Relaxed surfaces of Cd4Te3Se (Pmm2)

Miller indices refer to the conventional cell with roughly a = 4.6 Å, b = 9.2 Å, c = 6.4 Å. A slab's termination, or an adsorbate's site, needn't be the most stable one. Unless it was free, the lattice is the bulk crystal's, which may come from another functional.

A (010) slab (8 Cd, 2 Se and 6 Te atoms), relaxed in r2SCAN+rVV10 with the first 8 atoms held:
16
Lattice="4.5383 0 0 0 6.3972 0 0 0 30.2029" pbc="T T F"
Se 2.269 4.767 11.732
Cd 0 6.194 11.732
Te 0 1.559 13.93
Cd 2.269 3.218 13.894
Cd 0 0.017 16.273
Te 2.269 4.752 16.273
Te 0 1.559 18.616
Cd 2.269 3.218 18.652
Te 2.269 4.581 6.979
Cd 0 5.949 7.732
Cd 2.269 3.301 9.479
Te 0 1.607 9.568
Se 2.269 4.817 20.776
Cd 0 6.283 20.933
Cd 2.269 2.756 22.376
Te 0 1.449 23.263

A (100) slab (12 Cd, 3 Se and 9 Te atoms), relaxed in r2SCAN+rVV10 with the first 8 atoms held:
24
Lattice="6.3972 0 0 0 9.0831 0 0 0 25.7258" pbc="T T F"
Te 4.752 0 11.728
Cd 3.218 2.379 11.728
Se 4.767 4.542 11.728
Cd 3.218 6.704 11.728
Cd 0.017 0 13.997
Te 1.559 2.343 13.997
Cd 6.194 4.542 13.997
Te 1.559 6.74 13.997
Te 4.913 0 6.887
Se 4.882 4.542 7.163
Cd 3.656 2.325 7.717
Cd 3.656 6.758 7.717
Cd 6.293 0 9.336
Cd 6.184 4.542 9.442
Te 1.52 2.308 9.481
Te 1.52 6.776 9.481
Te 4.703 0 16.242
Se 4.672 4.542 16.171
Cd 3.115 2.359 16.386
Cd 3.115 6.724 16.386
Cd 0.263 4.542 17.844
Cd 0.461 0 17.985
Te 1.667 2.348 18.783
Te 1.667 6.735 18.783

A (010) slab (12 Cd, 3 Se and 9 Te atoms), relaxed in r2SCAN+rVV10 with the first 8 atoms held:
24
Lattice="4.5383 0 0 0 6.3972 0 0 0 39.286" pbc="T T F"
Cd 0 0.017 16.273
Te 2.269 4.752 16.273
Te 0 1.559 18.616
Cd 2.269 3.218 18.652
Se 2.269 4.767 20.815
Cd 0 6.194 20.815
Te 0 1.559 23.013
Cd 2.269 3.218 22.977
Te 2.269 4.585 6.961
Cd 0 5.94 7.739
Cd 2.269 3.282 9.444
Te 0 1.596 9.578
Se 2.269 4.764 11.692
Cd 0 6.204 11.772
Te 0 1.577 13.949
Cd 2.269 3.24 13.872
Te 2.269 4.781 25.326
Cd 0 0.056 25.389
Cd 2.269 3.222 27.656
Te 0 1.547 27.761
Se 2.269 4.784 29.828
Cd 0 6.229 30.062
Cd 2.269 2.725 31.431
Te 0 1.439 32.355
